Relaxed structures from a DFT study of an O vacancy holding one H in amorphous Ga-Zn oxide (Ga:Zn = 1:2)

They can include metastable forms and reference structures, such as a clean host or a free molecule. Learned potentials proposed many of the starting structures, and made any amorphous part.

A periodic cell (Ga24HO83Zn48, charge +1), relaxed in r2SCAN:
156
Lattice="12.6149 0 0 0 12.6149 0 0 0 12.6149" pbc="T T T"
Zn 6.162 1.266 0.213
Ga 1.269 7.257 0.179
Zn 4.074 5.804 0.278
O 11.231 0.517 0.562
O 4.549 12.606 0.662
Zn 11.941 2.373 0.82
O 1.394 0.034 0.922
O 0.941 3.418 0.894
Zn 6.572 4.048 0.868
Zn 10.627 6.842 0.89
O 8.531 4.409 0.95
O 8.299 0.781 1.084
O 12.362 7.725 1.068
O 9.14 8.051 1.149
O 4.434 9.277 1.185
O 5.557 5.513 1.375
O 2.525 6.658 1.381
Ga 8.113 11.547 1.53
Ga 3.017 0.259 1.668
Zn 4.977 10.928 1.805
Zn 12.378 12.574 1.942
O 6.269 2.353 2.137
Zn 3.329 8.327 2.324
O 3.128 1.95 2.527
O 10.67 5.698 2.524
Ga 1.488 2.828 2.554
O 9.401 10.753 2.571
O 6.606 11.423 2.567
Zn 8.837 5.035 2.722
Ga 9.389 8.895 2.73
O 12.487 1.937 2.755
Ga 0.048 8.303 2.788
Zn 8.065 1.921 2.907
O 1.645 9.12 2.943
O 3.164 11.6 2.997
Zn 5.286 5.602 3.213
Ga 4.855 2.271 3.303
Zn 2.245 6.044 3.25
O 11.126 8.966 3.454
O 1.232 4.399 3.6
Ga 11.997 5.39 3.651
O 3.88 6.93 3.68
O 12.528 11.853 3.71
O 7.25 5.729 3.804
Zn 10.857 10.9 3.85
Zn 1.553 10.736 3.935
O 8.963 3.485 4.014
O 0.461 6.86 3.975
O 4.584 3.931 4.088
O 8.525 0.672 4.263
Zn 6.955 12.198 4.268
O 8.501 8.516 4.351
O 5.232 0.787 4.456
Zn 12.382 1.019 4.497
Zn 3.88 11.975 4.74
Ga 7.269 7.263 4.821
O 11.66 4.297 5.107
O 1.235 2.074 5.215
Zn 3.815 8.068 5.23
Ga 10.189 3.15 5.373
Ga 0.849 3.826 5.411
Zn 7.712 4.437 5.396
O 3.803 10.046 5.388
O 5.791 8.019 5.609
O 11.012 1.53 5.791
Zn 0.701 7.874 5.822
O 0.708 9.862 5.778
O 10.341 10.987 5.759
O 7.209 11.065 5.836
Zn 9.443 0.193 5.861
Ga 4.758 3.856 5.932
Zn 8.709 9.808 5.87
Zn 5.641 9.948 6.049
O 6.462 3.107 6.109
O 2.64 12.351 6.177
Zn 5.37 1.254 6.347
O 7.561 6.22 6.416
O 2.451 7.409 6.431
O 3.803 2.437 6.527
H 11.994 7.083 6.452
Ga 2.285 1.444 6.644
O 4.481 5.445 6.733
O 9.203 3.739 6.838
Zn 2.388 10.523 6.822
Ga 11.886 10.55 6.765
O 1.458 4.65 6.853
Ga 2.776 5.863 7.324
Zn 5.791 6.763 7.259
Zn 7.804 2.423 7.408
O 8.495 0.545 7.542
Zn 8.889 6.985 7.466
Zn 12.021 1.375 7.573
O 8.637 8.886 7.641
O 12.594 12.046 7.615
Zn 7.05 11.681 7.841
O 5.59 0.333 7.926
Zn 11.753 7.407 8.028
O 5.725 10.157 7.964
O 1.239 1.957 8.07
O 11.345 9.383 8.104
O 2.643 9.658 8.496
Zn 10.081 4.202 8.619
O 10.15 6.331 8.631
O 10.611 2.036 8.77
Zn 1.142 3.943 8.766
O 5.347 7.757 8.828
Ga 4.394 9.412 8.938
Zn 7.057 8.949 9.022
Ga 9.667 9.889 9.023
Ga 9.46 0.655 9.146
O 2.651 5.404 9.114
O 10.355 11.637 9.105
O 7.076 2.371 9.162
O 11.889 4.287 9.363
O 7.938 10.687 9.413
Ga 12.147 11.832 9.418
Ga 5.557 1.337 9.456
O 4.028 2.294 9.645
O 0.2 7.33 9.63
Zn 2.273 1.469 9.849
O 5.866 4.977 9.866
Zn 4.108 4.188 10.118
O 8.797 4.449 10.327
Zn 2.244 6.914 10.296
Zn 2.149 10.298 10.293
O 12.413 0.688 10.447
Zn 11.844 2.537 10.358
Ga 7.083 3.729 10.376
Zn 9.315 6.869 10.357
Zn 12.064 8.906 10.422
Zn 5.87 6.776 10.529
O 1.248 2.998 10.608
Zn 12.06 5.772 10.552
O 10.083 8.851 10.569
O 0.243 10.624 10.605
O 7.586 7.762 10.657
O 4.259 10.074 10.688
O 2.525 12.318 10.65
O 5.935 0.244 10.945
O 8.87 0.623 10.876
Zn 7.548 11.737 10.995
O 4.136 6.99 11.341
Zn 4.278 11.955 11.365
O 1.903 8.495 11.571
O 1.044 5.747 11.717
O 10.486 5.96 11.78
Zn 0.87 12.447 11.761
O 6.664 2.918 11.961
Ga 1.784 4.037 12.005
O 3.564 4.169 12.007
Ga 9.515 4.367 12.044
O 10.554 2.807 12.082
Zn 3.936 8.752 12.074
Zn 8.555 8.923 12.062
Ga 9.66 1.084 12.435
O 7.917 10.672 12.547

A periodic cell (Ga24HO83Zn48, charge +1), relaxed in HSE06:
156
Lattice="12.6149 0 0 0 12.6149 0 0 0 12.6149" pbc="T T T"
Zn 6.013 1.315 0.173
Ga 1.27 7.255 0.177
Zn 4.079 5.797 0.271
O 11.306 0.499 0.488
O 4.524 12.603 0.654
Zn 11.969 2.369 0.807
O 1.407 0.016 0.916
O 0.967 3.413 0.893
Zn 6.589 4.038 0.888
Zn 10.62 6.843 0.892
O 8.54 4.399 0.953
O 8.43 0.783 1.147
O 12.361 7.722 1.058
O 9.134 8.054 1.16
O 4.436 9.283 1.184
O 5.556 5.502 1.372
O 2.523 6.663 1.376
Ga 8.141 11.568 1.541
Ga 3.009 0.25 1.678
Zn 5.004 10.929 1.788
Zn 12.39 12.57 1.925
O 6.264 2.323 2.122
Zn 3.325 8.332 2.318
O 3.13 1.942 2.529
O 10.677 5.696 2.526
Ga 1.496 2.827 2.554
O 9.401 10.742 2.585
O 6.621 11.446 2.554
O 12.498 1.933 2.738
Zn 8.846 5.028 2.727
Ga 9.381 8.891 2.74
Ga 0.04 8.292 2.776
Zn 8.096 1.903 2.885
O 1.63 9.113 2.934
O 3.156 11.598 3.003
Zn 5.288 5.609 3.206
Zn 2.236 6.055 3.241
Ga 4.863 2.26 3.301
O 11.122 8.948 3.445
O 1.229 4.397 3.595
Ga 11.996 5.387 3.653
O 3.875 6.934 3.674
O 12.513 11.855 3.694
O 7.251 5.734 3.809
Zn 1.536 10.734 3.91
Zn 10.864 10.874 3.859
O 8.97 3.488 4.021
O 0.452 6.856 3.966
O 4.607 3.92 4.081
O 8.503 0.692 4.296
Zn 6.954 12.198 4.271
O 8.501 8.508 4.361
O 5.224 0.783 4.458
Zn 12.377 1.024 4.482
Zn 3.87 11.974 4.742
Ga 7.273 7.256 4.829
O 11.662 4.292 5.098
O 1.234 2.076 5.2
Zn 3.821 8.064 5.231
Ga 10.189 3.152 5.379
Ga 0.846 3.823 5.401
Zn 7.716 4.432 5.4
O 3.816 10.045 5.394
O 5.795 8.006 5.613
O 11.013 1.535 5.783
Zn 0.705 7.878 5.816
O 0.7 9.864 5.78
O 10.342 10.983 5.762
O 7.203 11.057 5.837
Zn 9.444 0.194 5.868
Ga 4.759 3.858 5.922
Zn 8.706 9.81 5.876
O 6.459 3.115 6.122
Zn 5.646 9.929 6.071
O 2.643 12.36 6.184
Zn 5.36 1.274 6.342
O 7.57 6.221 6.418
O 2.452 7.4 6.425
O 3.793 2.45 6.511
H 11.998 7.082 6.472
Ga 2.282 1.452 6.63
O 4.473 5.439 6.728
O 9.207 3.734 6.842
O 1.456 4.65 6.836
Zn 2.392 10.523 6.811
Ga 11.88 10.545 6.769
Ga 2.769 5.856 7.314
Zn 5.789 6.747 7.257
Zn 7.805 2.423 7.42
Zn 8.89 7.005 7.464
O 8.505 0.548 7.557
Zn 12.017 1.37 7.573
O 12.578 12.039 7.613
O 8.637 8.897 7.657
Zn 7.049 11.686 7.838
O 5.595 0.342 7.913
O 1.235 1.966 8.048
O 5.726 10.161 7.981
Zn 11.74 7.416 8.061
O 11.333 9.392 8.109
O 2.656 9.657 8.488
Zn 10.073 4.213 8.633
O 10.127 6.339 8.646
O 10.614 2.029 8.775
Zn 1.136 3.946 8.756
O 5.363 7.763 8.82
Ga 4.398 9.405 8.938
Zn 7.061 8.969 9.043
Ga 9.665 9.9 9.038
O 2.641 5.409 9.1
O 10.362 11.64 9.135
Ga 9.467 0.652 9.157
O 7.053 2.375 9.163
Ga 5.541 1.335 9.442
O 11.886 4.293 9.359
O 7.943 10.709 9.422
Ga 12.154 11.831 9.414
O 4.011 2.281 9.64
O 0.182 7.34 9.662
Zn 2.244 1.46 9.844
O 5.865 4.973 9.869
Zn 4.106 4.177 10.111
Zn 11.847 2.536 10.348
O 8.79 4.416 10.343
Zn 2.241 6.905 10.305
Zn 2.15 10.299 10.275
O 12.47 0.698 10.401
Ga 7.073 3.722 10.38
Zn 9.32 6.898 10.374
Zn 5.867 6.775 10.518
Zn 12.052 8.915 10.458
O 1.244 3.01 10.604
Zn 12.058 5.766 10.562
O 10.076 8.867 10.583
O 0.244 10.628 10.605
O 2.518 12.306 10.646
O 7.582 7.775 10.672
O 4.261 10.062 10.683
O 5.916 0.249 10.935
O 8.883 0.642 10.889
Zn 7.553 11.766 11.006
O 4.137 6.99 11.342
Zn 4.268 11.94 11.346
O 1.903 8.493 11.579
O 1.046 5.744 11.723
O 10.474 5.954 11.784
Zn 0.855 12.418 11.76
O 6.62 2.928 11.96
Ga 1.787 4.037 11.999
O 3.561 4.167 11.999
Ga 9.518 4.357 12.046
O 10.571 2.81 12.094
Zn 3.931 8.75 12.074
Zn 8.531 8.939 12.085
Ga 9.704 1.076 12.438
O 7.925 10.702 12.558

A periodic cell (Ga24HO83Zn48, charge +1), relaxed in r2SCAN:
156
Lattice="12.6149 0 0 0 12.6149 0 0 0 12.6149" pbc="T T T"
Zn 6.331 1.244 0.217
Zn 4.035 5.765 0.275
Ga 1.132 6.938 0.363
O 4.631 12.586 0.635
O 1.502 0.142 0.778
O 11.159 0.616 0.793
O 8.224 0.622 0.931
Zn 11.927 2.437 0.939
Zn 6.656 4.092 0.913
O 0.921 3.533 1.015
Zn 10.425 6.693 1.049
O 8.645 4.494 1.059
O 4.247 9.246 1.063
O 8.968 7.953 1.198
O 5.571 5.55 1.328
O 12.255 7.254 1.344
O 2.506 6.47 1.469
Ga 8.017 11.435 1.536
Ga 3.096 0.306 1.598
Zn 4.961 10.816 1.702
Zn 12.568 12.602 1.863
O 6.345 2.371 2.11
Zn 3.268 8.241 2.279
O 3.231 1.96 2.49
O 9.309 10.559 2.463
Ga 1.61 2.902 2.596
O 6.508 11.346 2.587
O 0.06 1.915 2.789
Ga 9.393 8.664 2.838
Zn 8.74 5.154 2.863
Ga 12.558 8.089 2.95
O 1.544 8.951 2.895
O 3.085 11.601 2.891
Zn 8.049 1.953 2.978
O 10.153 6.441 3.132
Zn 5.23 5.676 3.179
Ga 4.932 2.3 3.287
Zn 2.147 6.031 3.393
O 11.119 9.026 3.509
Zn 10.742 10.987 3.618
O 12.467 11.859 3.626
O 3.817 6.973 3.718
Zn 1.502 10.695 3.668
O 1.695 4.258 3.822
O 7.109 5.759 3.889
O 8.849 3.499 4.043
O 8.573 0.532 4.09
O 4.719 3.952 4.058
Zn 6.928 12.172 4.246
O 5.277 0.82 4.448
Zn 12.283 1.029 4.441
O 0.233 6.893 4.409
O 8.397 8.571 4.42
Zn 3.911 12.003 4.563
Ga 10.993 6.29 4.825
Ga 7.26 7.254 4.936
O 11.499 4.397 5.018
Ga 10.141 3.18 5.348
Ga 0.66 3.996 5.306
Zn 3.882 8.107 5.272
O 4.004 10.126 5.259
Zn 7.655 4.459 5.481
O 0.814 2.152 5.573
O 1.011 10.133 5.56
O 10.419 11.023 5.633
O 10.858 1.506 5.693
O 5.795 8.002 5.743
Zn 9.367 0.159 5.794
Zn 0.901 8.149 5.817
O 7.332 11.104 5.84
Ga 4.791 3.9 5.897
Zn 8.809 9.811 5.903
Zn 5.777 9.956 6.008
O 6.444 3.09 6.175
O 2.885 12.566 6.152
Zn 5.148 1.212 6.38
H 11.123 8.541 6.415
Ga 12.09 10.758 6.395
O 3.723 2.562 6.466
O 7.629 6.222 6.511
O 2.523 7.49 6.526
Ga 2.222 1.569 6.625
Zn 2.631 10.705 6.638
O 4.481 5.463 6.749
O 1.286 4.82 6.788
Zn 9.49 6.756 6.83
O 9.197 3.699 6.87
O 11.848 8.841 6.998
Ga 2.746 5.853 7.282
Zn 5.875 6.674 7.35
Zn 12.062 1.468 7.37
Zn 7.801 2.379 7.41
O 8.514 0.499 7.544
O 0.064 12.138 7.466
O 8.926 8.817 7.627
Zn 7.098 11.684 7.835
O 5.635 0.341 7.937
O 5.908 10.112 7.947
O 1.296 2.03 8.181
O 2.89 9.806 8.259
Zn 11.48 7.553 8.542
Zn 1.041 4.013 8.59
Zn 10.121 4.146 8.614
O 10.08 6.199 8.595
O 10.688 1.958 8.697
O 10.464 11.463 8.766
O 5.442 7.762 8.883
Zn 7.216 8.811 8.87
Ga 4.535 9.422 8.914
Ga 9.587 0.533 9.071
O 2.644 5.23 9.056
Ga 9.65 9.847 9.097
O 7.207 2.382 9.217
Ga 12.211 11.793 9.275
Ga 5.698 1.34 9.464
O 11.94 4.169 9.465
O 7.992 10.572 9.49
O 4.241 2.409 9.565
O 0.38 7.123 9.603
Zn 2.518 1.68 9.699
Zn 2.342 10.791 9.812
O 5.92 5.051 9.929
O 0.501 10.424 9.968
Zn 4.155 4.269 10.069
O 10.63 8.653 10.072
Zn 11.844 2.392 10.35
Zn 9.211 6.654 10.301
Ga 7.116 3.767 10.397
O 8.829 4.491 10.373
Zn 2.212 6.686 10.359
O 12.136 0.458 10.537
O 2.678 12.54 10.548
Zn 12.037 5.7 10.626
Zn 5.792 6.84 10.608
O 4.162 10.1 10.643
O 7.627 7.716 10.723
Zn 12.609 8.768 10.687
O 9.056 0.389 10.818
O 6.027 0.244 10.939
O 1.206 2.518 10.987
Zn 7.586 11.665 11.032
O 3.972 7.019 11.324
Zn 4.364 11.96 11.381
Zn 1.079 0.476 11.61
O 1.054 5.558 11.719
O 10.494 5.93 11.847
O 1.541 8.338 11.848
O 3.562 4.14 11.946
O 6.836 2.953 12.009
Zn 3.512 8.821 11.985
O 10.545 2.755 12.09
Ga 1.798 3.866 12.066
Ga 9.534 4.316 12.095
Zn 8.045 8.708 12.338
Ga 9.698 0.999 12.414
O 7.618 10.536 12.581

A periodic cell (Ga24HO83Zn48, charge +1), relaxed in HSE06:
156
Lattice="12.6149 0 0 0 12.6149 0 0 0 12.6149" pbc="T T T"
Zn 6.345 1.242 0.212
Zn 4.027 5.759 0.271
Ga 1.134 6.942 0.359
O 4.62 12.57 0.635
O 1.507 0.142 0.766
O 11.136 0.618 0.802
O 8.21 0.589 0.88
Zn 6.654 4.082 0.929
Zn 11.898 2.445 0.954
O 0.918 3.513 0.998
O 8.64 4.482 1.073
Zn 10.43 6.697 1.058
O 4.256 9.235 1.066
O 8.963 7.949 1.212
O 5.556 5.534 1.332
O 12.257 7.272 1.327
O 2.499 6.473 1.466
Ga 8.012 11.432 1.524
Ga 3.091 0.299 1.596
Zn 4.984 10.811 1.671
Zn 12.567 12.606 1.835
O 6.35 2.366 2.139
Zn 3.258 8.242 2.276
O 3.229 1.953 2.482
O 9.308 10.571 2.456
Ga 1.608 2.898 2.578
O 6.516 11.332 2.587
O 0.057 1.92 2.775
Ga 9.381 8.691 2.829
Zn 8.743 5.162 2.872
Ga 12.549 8.087 2.938
O 1.531 8.947 2.892
O 3.055 11.608 2.893
Zn 8.027 2.005 3.065
O 10.186 6.409 3.123
Zn 5.228 5.665 3.183
Ga 4.922 2.29 3.295
Zn 2.14 6.034 3.386
O 11.11 9.023 3.486
Zn 10.745 10.979 3.619
O 12.456 11.866 3.6
O 3.812 6.972 3.712
Zn 1.475 10.692 3.654
O 1.685 4.256 3.796
O 7.109 5.768 3.891
O 8.566 0.546 4.105
O 8.869 3.524 4.079
O 4.711 3.938 4.066
Zn 6.934 12.168 4.242
Zn 12.276 1.036 4.42
O 0.237 6.904 4.398
O 8.406 8.567 4.417
O 5.266 0.81 4.451
Zn 3.91 11.984 4.541
Ga 11.007 6.286 4.815
Ga 7.267 7.257 4.933
O 11.517 4.396 5.038
Ga 0.676 3.984 5.29
Zn 3.888 8.099 5.267
O 4.014 10.125 5.256
Ga 10.156 3.195 5.381
O 0.841 2.141 5.534
Zn 7.671 4.478 5.503
O 1.01 10.145 5.563
O 10.432 11.024 5.632
O 10.872 1.517 5.694
O 5.799 7.996 5.734
Zn 9.38 0.167 5.795
Zn 0.908 8.152 5.815
O 7.332 11.094 5.837
Ga 4.807 3.883 5.901
Zn 8.815 9.81 5.904
Zn 5.782 9.943 6.02
O 6.461 3.111 6.166
O 2.954 12.59 6.184
Zn 5.045 1.143 6.395
H 11.137 8.527 6.419
Ga 12.09 10.749 6.407
O 3.717 2.575 6.482
O 7.633 6.24 6.51
O 2.525 7.478 6.519
Ga 2.218 1.58 6.613
Zn 2.643 10.712 6.623
O 4.481 5.45 6.744
O 1.304 4.803 6.769
Zn 9.49 6.759 6.846
O 9.206 3.697 6.893
O 11.856 8.837 6.996
Ga 2.751 5.84 7.269
Zn 5.865 6.671 7.337
Zn 12.062 1.446 7.375
Zn 7.776 2.375 7.411
O 8.525 0.507 7.541
O 0.067 12.122 7.478
O 8.937 8.832 7.637
Zn 7.106 11.686 7.826
O 5.664 0.356 7.946
O 5.91 10.118 7.954
O 1.29 2.033 8.16
O 2.908 9.816 8.247
Zn 1.032 4.021 8.576
Zn 10.122 4.16 8.625
O 10.082 6.215 8.615
Zn 11.471 7.584 8.575
O 10.702 1.946 8.702
O 10.469 11.469 8.762
O 5.455 7.773 8.871
Zn 7.222 8.825 8.879
Ga 4.54 9.425 8.913
O 2.635 5.237 9.044
Ga 9.591 0.534 9.064
Ga 9.65 9.863 9.103
O 7.209 2.39 9.227
Ga 12.207 11.791 9.289
Ga 5.707 1.346 9.471
O 11.939 4.171 9.467
O 7.997 10.583 9.49
O 4.247 2.404 9.562
O 0.365 7.136 9.633
Zn 2.521 1.683 9.681
Zn 2.35 10.789 9.801
O 5.915 5.045 9.932
O 0.511 10.438 9.979
Zn 4.15 4.263 10.065
O 10.64 8.695 10.085
Zn 11.846 2.387 10.347
Zn 9.187 6.626 10.316
Ga 7.107 3.768 10.405
O 8.816 4.493 10.395
Zn 2.203 6.678 10.361
O 12.139 0.453 10.547
O 2.685 12.544 10.525
Zn 12.029 5.698 10.634
Zn 5.785 6.838 10.59
O 4.158 10.097 10.637
O 7.624 7.714 10.729
Zn 0.002 8.79 10.71
O 9.066 0.385 10.805
O 6.027 0.244 10.939
O 1.211 2.521 10.968
Zn 7.595 11.667 11.042
O 3.97 7.016 11.318
Zn 4.362 11.965 11.37
Zn 1.1 0.478 11.593
O 1.047 5.558 11.726
O 3.544 4.143 11.936
O 10.483 5.918 11.86
O 1.547 8.345 11.863
O 6.811 2.96 12.011
Zn 3.522 8.815 11.986
O 10.53 2.753 12.098
Ga 1.787 3.865 12.056
Ga 9.524 4.312 12.111
Ga 9.695 0.99 12.404
Zn 8.033 8.697 12.351
O 7.602 10.522 12.582

A periodic cell (Ga24HO83Zn48, charge +1), relaxed in r2SCAN:
156
Lattice="12.6149 0 0 0 12.6149 0 0 0 12.6149" pbc="T T T"
Zn 6.304 1.262 0.243
Zn 3.965 5.743 0.326
Ga 0.994 6.905 0.304
O 11.173 0.635 0.711
O 4.621 12.564 0.66
O 1.492 0.13 0.796
Zn 11.887 2.48 0.919
Zn 6.692 4.137 0.921
Zn 10.313 6.734 0.877
O 8.231 0.623 0.99
O 0.881 3.574 0.992
O 8.686 4.657 0.979
O 4.192 9.23 1.051
O 12.13 7.118 1.348
O 8.889 7.926 1.258
O 5.51 5.518 1.379
O 2.395 6.468 1.425
Ga 3.085 0.284 1.62
Ga 8.002 11.405 1.588
Zn 4.961 10.772 1.692
Zn 12.521 12.612 1.838
O 6.337 2.368 2.108
Zn 3.192 8.223 2.263
O 3.223 1.949 2.482
Ga 1.596 2.895 2.546
O 9.241 10.468 2.524
O 6.471 11.34 2.617
O 0.031 1.927 2.757
O 1.464 8.978 2.77
Zn 8.047 1.852 2.93
Zn 8.782 5.152 2.853
Ga 12.51 8.071 2.861
Ga 9.388 8.531 2.946
O 3.063 11.577 2.908
Zn 5.191 5.675 3.237
Ga 4.928 2.274 3.29
Zn 2.029 6.034 3.349
O 10.031 6.532 3.321
O 11.124 9.008 3.523
Zn 1.433 10.698 3.595
Zn 10.692 10.95 3.627
O 12.398 11.857 3.581
O 3.734 6.965 3.73
O 1.708 4.222 3.798
O 8.843 3.454 3.972
O 7.1 5.732 4.007
O 8.538 0.481 4.119
O 4.734 3.922 4.079
O 0.297 6.847 4.28
Zn 6.914 12.098 4.308
Zn 12.244 1.012 4.406
O 5.265 0.796 4.462
O 8.386 8.543 4.55
Zn 3.936 11.942 4.553
Ga 11.027 6.349 4.93
O 11.468 4.41 4.983
Ga 7.292 7.215 5.065
Ga 0.624 3.956 5.244
Ga 10.121 3.191 5.324
Zn 3.818 8.06 5.309
O 4.015 10.068 5.309
Zn 7.585 4.311 5.373
O 0.798 2.114 5.533
O 1.02 10.138 5.47
O 10.4 11.01 5.64
O 10.829 1.515 5.665
Zn 0.743 8.142 5.67
Zn 9.369 0.144 5.815
O 5.764 7.905 5.824
Ga 4.742 3.87 5.915
O 7.308 11.03 5.91
Zn 8.86 9.785 6.01
Zn 5.779 9.869 6.074
O 6.393 3.061 6.221
O 2.943 12.556 6.165
Zn 5.093 1.163 6.402
Ga 12.056 10.63 6.396
O 3.687 2.544 6.513
Ga 2.19 1.536 6.597
O 2.373 7.539 6.633
Zn 2.586 10.713 6.575
O 1.24 4.777 6.733
O 4.381 5.474 6.686
O 7.514 6.114 6.688
O 9.149 3.715 6.832
O 12.073 8.886 7.136
H 8.311 6.131 7.242
Zn 10.568 7.429 7.181
Zn 12.021 1.415 7.338
Ga 2.651 5.825 7.258
Zn 7.802 2.372 7.439
O 0.051 12.093 7.395
Zn 5.708 6.643 7.455
O 8.489 0.487 7.554
O 9.024 8.824 7.748
Zn 7.071 11.659 7.867
O 5.585 0.288 7.962
O 5.833 10.067 8.028
O 1.263 1.968 8.154
Zn 1.06 8.688 8.302
O 2.755 9.784 8.267
Zn 1.004 3.941 8.527
Zn 10.056 4.279 8.581
O 10.683 1.892 8.683
O 10.251 6.291 8.721
O 10.457 11.443 8.792
O 2.613 5.152 9.011
O 5.306 7.735 8.961
Zn 7.166 8.843 8.996
Ga 4.437 9.391 8.966
Ga 9.571 0.496 9.081
O 7.118 2.382 9.21
Ga 9.664 9.85 9.223
Ga 12.227 11.763 9.198
O 11.914 4.147 9.368
Ga 5.648 1.312 9.47
O 0.615 7.322 9.54
O 7.969 10.615 9.497
O 4.186 2.367 9.609
Zn 2.45 1.671 9.696
O 0.467 10.237 9.712
Zn 2.263 10.828 9.934
O 5.875 5.054 9.972
Zn 4.128 4.227 10.073
Zn 11.921 5.939 10.109
Zn 11.789 2.38 10.3
O 8.817 4.408 10.287
Zn 9.354 6.992 10.295
Ga 7.099 3.76 10.4
Zn 2.244 6.571 10.37
O 12.181 0.39 10.487
O 10.436 8.797 10.505
O 2.642 12.553 10.596
Zn 5.733 6.835 10.683
O 7.562 7.766 10.739
O 4.018 10.092 10.662
O 9.021 0.407 10.83
Zn 12.378 8.749 10.809
O 5.993 0.243 10.967
O 1.123 2.518 10.972
Zn 7.564 11.679 11.062
O 3.883 7.044 11.382
Zn 4.334 11.967 11.415
O 0.886 5.606 11.585
Zn 1.03 0.541 11.659
O 10.5 5.996 11.699
O 3.428 4.202 11.904
O 6.819 2.97 12.034
Ga 1.652 3.943 11.993
Ga 9.564 4.392 11.979
O 1.314 8.477 12.005
Zn 3.303 8.824 12.034
O 10.515 2.785 12.075
Ga 9.662 1.035 12.417
Zn 8.055 8.74 12.37
O 7.58 10.557 12.613

A periodic cell (Ga24HO83Zn48, charge +1), relaxed in HSE06:
156
Lattice="12.6149 0 0 0 12.6149 0 0 0 12.6149" pbc="T T T"
O 7.572 10.56 0.002
Zn 6.312 1.266 0.244
Zn 3.959 5.742 0.321
Ga 0.997 6.911 0.303
O 11.151 0.642 0.725
O 4.61 12.551 0.661
O 1.499 0.132 0.787
Zn 11.865 2.487 0.935
Zn 6.692 4.134 0.926
Zn 10.312 6.729 0.895
O 8.227 0.615 0.978
O 0.884 3.553 0.977
O 8.687 4.654 0.987
O 4.202 9.222 1.06
O 12.134 7.126 1.34
O 8.886 7.926 1.264
O 5.503 5.511 1.378
O 2.392 6.472 1.422
Ga 3.082 0.277 1.622
Ga 8.005 11.406 1.586
Zn 4.978 10.771 1.674
Zn 12.523 12.613 1.813
O 6.338 2.363 2.122
Zn 3.184 8.225 2.264
O 3.224 1.945 2.475
Ga 1.599 2.891 2.531
O 9.244 10.471 2.517
O 6.481 11.328 2.618
O 0.033 1.931 2.747
O 1.455 8.976 2.77
Zn 8.78 5.148 2.865
Ga 12.505 8.069 2.853
Ga 9.382 8.541 2.94
O 3.044 11.586 2.915
Zn 8.045 1.863 2.954
Zn 5.192 5.667 3.235
Ga 4.924 2.265 3.293
Zn 2.028 6.034 3.342
O 10.044 6.523 3.304
O 11.118 9.001 3.51
Zn 1.415 10.695 3.589
Zn 10.696 10.939 3.629
O 12.391 11.861 3.558
O 3.733 6.963 3.726
O 1.698 4.219 3.776
O 8.854 3.457 3.989
O 7.101 5.732 4.02
O 8.534 0.485 4.129
O 4.732 3.911 4.08
O 0.297 6.854 4.269
Zn 6.921 12.091 4.307
Zn 12.245 1.015 4.389
O 5.258 0.788 4.462
O 8.395 8.533 4.549
Zn 3.924 11.938 4.552
Ga 11.033 6.348 4.913
O 11.477 4.406 4.986
Ga 7.295 7.216 5.066
Ga 0.631 3.948 5.228
Ga 10.131 3.195 5.337
Zn 3.826 8.054 5.304
O 4.02 10.067 5.312
Zn 7.602 4.32 5.396
O 0.814 2.109 5.507
O 1.016 10.145 5.473
O 10.41 11.008 5.642
O 10.841 1.521 5.661
Zn 0.747 8.141 5.67
Zn 9.382 0.147 5.815
O 5.769 7.899 5.824
Ga 4.748 3.862 5.913
O 7.305 11.019 5.911
Zn 8.862 9.784 6.009
Zn 5.776 9.86 6.092
O 6.397 3.071 6.221
O 2.955 12.56 6.181
Zn 5.062 1.15 6.404
Ga 12.059 10.626 6.403
O 3.684 2.546 6.504
Ga 2.19 1.54 6.583
O 2.374 7.526 6.622
Zn 2.591 10.706 6.571
O 1.249 4.766 6.714
O 4.379 5.46 6.689
O 7.525 6.127 6.693
O 9.156 3.71 6.838
O 12.083 8.884 7.133
Ga 2.651 5.817 7.246
Zn 10.57 7.432 7.19
Zn 12.024 1.399 7.338
H 8.311 6.158 7.254
Zn 7.792 2.369 7.443
Zn 5.705 6.634 7.449
O 0.043 12.081 7.41
O 8.501 0.491 7.555
O 9.027 8.835 7.756
Zn 7.073 11.662 7.86
O 5.607 0.306 7.962
O 5.822 10.076 8.04
O 1.264 1.972 8.135
Zn 1.046 8.692 8.321
O 2.755 9.772 8.266
Zn 0.994 3.945 8.508
Zn 10.045 4.302 8.592
O 10.697 1.87 8.687
O 10.237 6.3 8.731
O 10.457 11.441 8.807
O 2.603 5.157 9
O 5.32 7.744 8.95
Zn 7.162 8.858 9.006
Ga 4.434 9.387 8.968
Ga 9.574 0.491 9.082
O 7.118 2.39 9.216
Ga 9.658 9.854 9.23
Ga 12.219 11.763 9.213
O 11.909 4.149 9.36
Ga 5.654 1.319 9.473
O 7.97 10.624 9.497
O 4.191 2.366 9.6
O 0.604 7.331 9.564
Zn 2.454 1.673 9.677
O 0.471 10.246 9.717
Zn 2.271 10.825 9.926
O 5.874 5.05 9.974
Zn 4.126 4.224 10.068
Zn 11.918 5.932 10.12
Zn 11.793 2.376 10.295
O 8.81 4.404 10.302
Zn 9.364 7.012 10.314
Ga 7.095 3.762 10.404
Zn 2.237 6.558 10.372
O 12.187 0.384 10.499
O 10.435 8.813 10.513
O 2.646 12.555 10.575
Zn 5.736 6.835 10.668
O 7.561 7.775 10.745
O 4.014 10.09 10.658
O 9.026 0.409 10.828
Zn 12.383 8.77 10.826
O 5.991 0.247 10.965
O 1.129 2.524 10.954
Zn 7.568 11.684 11.066
O 3.885 7.043 11.372
Zn 4.332 11.975 11.407
Zn 1.055 0.551 11.647
O 0.884 5.606 11.594
O 10.49 5.994 11.711
O 3.414 4.21 11.894
O 6.8 2.978 12.032
Ga 1.646 3.941 11.986
Ga 9.557 4.393 11.985
O 1.32 8.483 12.019
Zn 3.318 8.817 12.04
O 10.503 2.788 12.087
Ga 9.659 1.034 12.415
Zn 8.037 8.742 12.386
